Relaxed structures: Fm-3m RbI(100) on I41/amd BaCu2O2(001)

5 cells of RbI(100) on 4 of BaCu2O2(001), with [031] along [100]; the film is strained by −1.6% and −1.6% in the plane and +0.4% along its normal. The learned potential PET-MAD placed the film on the substrate, for up to three pairs of terminations. DFT then relaxed up to 6 Å on each side of the interface, with the rest of the substrate held and the rest of the film rigid, and the same atoms of each slab alone.

The interface (32 Ba, 64 Cu, 25 I, 64 O and 25 Rb atoms), relaxed in r2SCAN+rVV10:
210
Lattice="11.3854 0 0 0 11.3854 0 0 0 50.4" pbc="T T F"
O 5.657 0.018 7.411
O 11.35 0.018 7.411
Cu 5.679 1.821 7.44
Cu 11.372 1.821 7.44
Ba 2.846 5.625 7.375
Ba 8.539 5.625 7.375
O 5.657 5.711 7.411
O 11.35 5.711 7.411
Cu 5.679 7.514 7.44
Cu 11.372 7.514 7.44
Ba 2.846 11.318 7.375
Ba 8.539 11.318 7.375
O 2.84 2.892 7.791
O 8.533 2.892 7.791
O 2.84 8.584 7.791
O 8.533 8.584 7.791
Cu 1.48 2.893 8.983
Cu 4.196 2.895 8.99
Cu 7.173 2.893 8.983
Cu 9.888 2.895 8.99
Cu 1.48 8.586 8.983
Cu 4.196 8.588 8.99
Cu 7.173 8.586 8.983
Cu 9.888 8.588 8.99
Ba 5.687 0.007 10.014
Ba 11.38 0.007 10.014
Ba 5.687 5.7 10.014
Ba 11.38 5.7 10.014
O 2.843 0.006 10.093
O 8.535 0.006 10.093
O 5.687 2.953 10.052
O 11.38 2.953 10.052
O 2.843 5.698 10.093
O 8.535 5.698 10.093
O 5.687 8.646 10.052
O 11.38 8.646 10.052
Cu 2.845 4.246 11.239
Cu 8.537 4.246 11.239
Cu 2.845 9.939 11.239
Cu 8.537 9.939 11.239
Cu 2.845 1.444 11.251
Cu 8.538 1.444 11.251
Cu 2.845 7.136 11.251
Cu 8.538 7.136 11.251
O 2.846 2.846 12.451
O 8.539 2.846 12.451
O 2.846 8.539 12.451
O 8.539 8.539 12.451
Ba 0 2.846 12.554
Ba 5.693 2.846 12.554
Ba 0 8.539 12.554
Ba 5.693 8.539 12.554
O 0 0 12.658
O 5.693 0 12.658
O 0 5.693 12.658
O 5.693 5.693 12.658
Cu 1.423 0 13.808
Cu 4.269 0 13.808
Cu 7.116 0 13.808
Cu 9.962 0 13.808
Cu 1.423 5.693 13.808
Cu 4.269 5.693 13.808
Cu 7.116 5.693 13.808
Cu 9.962 5.693 13.808
O 2.846 0 14.958
O 8.539 0 14.958
O 2.846 5.693 14.958
O 8.539 5.693 14.958
Ba 2.846 2.846 15.061
Ba 8.539 2.846 15.061
Ba 2.846 8.539 15.061
Ba 8.539 8.539 15.061
O 0 2.846 15.165
O 5.693 2.846 15.165
O 0 8.539 15.165
O 5.693 8.539 15.165
Cu 0 1.423 16.315
Cu 5.693 1.423 16.315
Cu 0 4.269 16.315
Cu 5.693 4.269 16.315
Cu 0 7.116 16.315
Cu 5.693 7.116 16.315
Cu 0 9.962 16.315
Cu 5.693 9.962 16.315
O 0 0 17.464
O 5.693 0 17.464
O 0 5.693 17.464
O 5.693 5.693 17.464
Ba 2.846 0 17.568
Ba 8.539 0 17.568
Ba 2.846 5.693 17.568
Ba 8.539 5.693 17.568
O 2.846 2.846 17.672
O 8.539 2.846 17.672
O 2.846 8.539 17.672
O 8.539 8.539 17.672
Cu 1.423 2.846 18.821
Cu 4.269 2.846 18.821
Cu 7.116 2.846 18.821
Cu 9.962 2.846 18.821
Cu 1.423 8.539 18.821
Cu 4.269 8.539 18.821
Cu 7.116 8.539 18.821
Cu 9.962 8.539 18.821
O 0 2.846 19.971
O 5.693 2.846 19.971
O 0 8.539 19.971
O 5.693 8.539 19.971
Ba 0 0 20.075
Ba 5.693 0 20.075
Ba 0 5.693 20.075
Ba 5.693 5.693 20.075
O 2.846 0 20.178
O 8.539 0 20.178
O 2.846 5.693 20.178
O 8.539 5.693 20.178
Cu 2.86 1.417 21.341
Cu 8.569 1.457 21.299
Cu 2.868 4.269 21.324
Cu 2.822 7.126 21.337
Cu 8.574 4.285 21.355
Cu 8.538 7.103 21.351
Cu 2.832 9.979 21.369
Cu 8.529 9.989 21.391
O 0.132 0.197 22.529
O 2.869 2.854 22.488
O 8.614 2.852 22.493
O 2.783 8.539 22.52
O 8.538 8.518 22.513
Ba 5.685 2.765 22.636
Ba 0.098 2.893 22.594
O 0.243 5.862 22.601
Ba 11.317 8.635 22.558
O 5.58 5.661 22.674
Ba 5.664 8.498 22.705
O 5.675 11.286 22.664
Cu 9.739 0.213 23.1
Cu 10.084 5.597 23.507
Cu 7.116 5.484 23.611
Cu 7.244 11.331 23.603
Cu 1.49 0.047 23.723
Cu 4.167 11.297 23.697
Cu 1.583 5.774 23.83
Cu 4.29 5.678 23.97
O 8.643 5.367 24.576
O 8.664 0.242 24.729
O 2.836 11.321 24.953
Ba 2.717 2.759 25.139
O 5.287 2.81 25.127
O 2.879 5.781 25.114
Ba 2.413 8.596 25.121
Cu 10.067 10.487 25.133
Ba 8.791 2.815 25.213
Ba 8.68 7.849 25.168
O 6.357 8.616 25.161
O 11.343 9.222 25.201
O 11.334 3.205 25.324
Cu 5.932 4.395 25.721
Cu 0.061 5.013 25.674
Rb 5.614 0.557 26.588
Cu 5.349 8.638 26.573
I 11.368 6.751 27.595
Rb 0.75 10.708 27.616
I 7.139 5.266 27.782
Rb 3.499 5.564 27.843
Rb 10.889 3.377 28.449
I 8.781 0.615 28.468
I 3.994 9.057 28.526
I 2.841 2.115 28.607
Rb 7.839 8.637 28.752
Rb 6.795 4.335 31.67
I 1.046 10.164 31.709
I 3.41 5.587 31.807
Rb 0.028 6.767 31.909
I 10.29 3.392 32.009
I 5.692 0.948 32.054
Rb 2.333 2.139 32.09
I 7.944 7.823 32.083
Rb 4.464 9.005 32.11
Rb 9.088 11.376 32.064
Rb 5.679 1.031 35.645
I 2.264 2.169 35.645
Rb 10.233 3.308 35.645
I 6.818 4.446 35.645
Rb 3.402 5.585 35.645
I 11.372 6.723 35.645
Rb 7.956 7.862 35.645
I 4.541 9 35.645
Rb 1.125 10.139 35.645
I 9.095 11.277 35.645
I 5.676 1.03 39.314
Rb 2.275 2.177 39.32
I 10.23 3.307 39.314
Rb 6.829 4.454 39.32
I 3.399 5.585 39.314
Rb 11.383 6.731 39.32
I 7.953 7.862 39.314
Rb 4.552 9.008 39.32
I 1.121 10.139 39.314
Rb 9.106 11.285 39.32
Rb 5.681 1.031 42.971
I 2.264 2.168 42.993
Rb 10.235 3.308 42.971
I 6.818 4.445 42.993
Rb 3.404 5.585 42.971
I 11.372 6.722 42.993
Rb 7.958 7.862 42.971
I 4.541 8.999 42.993
Rb 1.126 10.139 42.971
I 9.095 11.276 42.993

The strained slab of Fm-3m RbI(100) alone (25 I and 25 Rb atoms), relaxed in r2SCAN+rVV10:
50
Lattice="11.3854 0 0 0 11.3854 0 0 0 28" pbc="T T F"
I 2.267 2.171 6.646
I 4.562 8.997 6.646
I 9.115 11.287 6.648
Rb 5.69 1.034 6.69
Rb 10.235 3.314 6.697
I 6.826 4.451 6.664
Rb 3.419 5.584 6.703
I 0.002 6.724 6.661
Rb 7.985 7.863 6.715
Rb 1.151 10.139 6.695
I 5.688 1.012 10.337
Rb 2.273 2.15 10.329
I 10.242 3.287 10.345
Rb 6.83 4.427 10.343
I 3.412 5.566 10.35
Rb -0.001 6.7 10.338
Rb 4.551 8.982 10.328
I 1.132 10.119 10.343
Rb 9.105 11.255 10.322
I 7.967 7.842 10.352
Rb 5.684 1 14.007
I 2.268 2.139 14.007
Rb 10.238 3.277 14.007
I 6.823 4.416 14.007
Rb 3.407 5.554 14.007
I 11.377 6.693 14.007
Rb 7.961 7.832 14.007
I 4.545 8.97 14.007
Rb 1.13 10.109 14.007
I 9.1 11.247 14.007
I 5.68 1 17.675
Rb 2.279 2.147 17.682
I 10.235 3.277 17.675
Rb 6.833 4.424 17.682
I 3.403 5.554 17.675
Rb 0.002 6.701 17.682
I 7.958 7.831 17.675
Rb 4.556 8.978 17.682
I 1.126 10.108 17.675
Rb 9.111 11.255 17.682
Rb 5.685 1.001 21.332
Rb 10.239 3.278 21.332
Rb 3.408 5.555 21.332
Rb 7.962 7.832 21.332
Rb 1.131 10.109 21.332
I 2.269 2.138 21.354
I 6.823 4.415 21.354
I 11.377 6.692 21.354
I 4.546 8.969 21.354
I 9.1 11.246 21.354
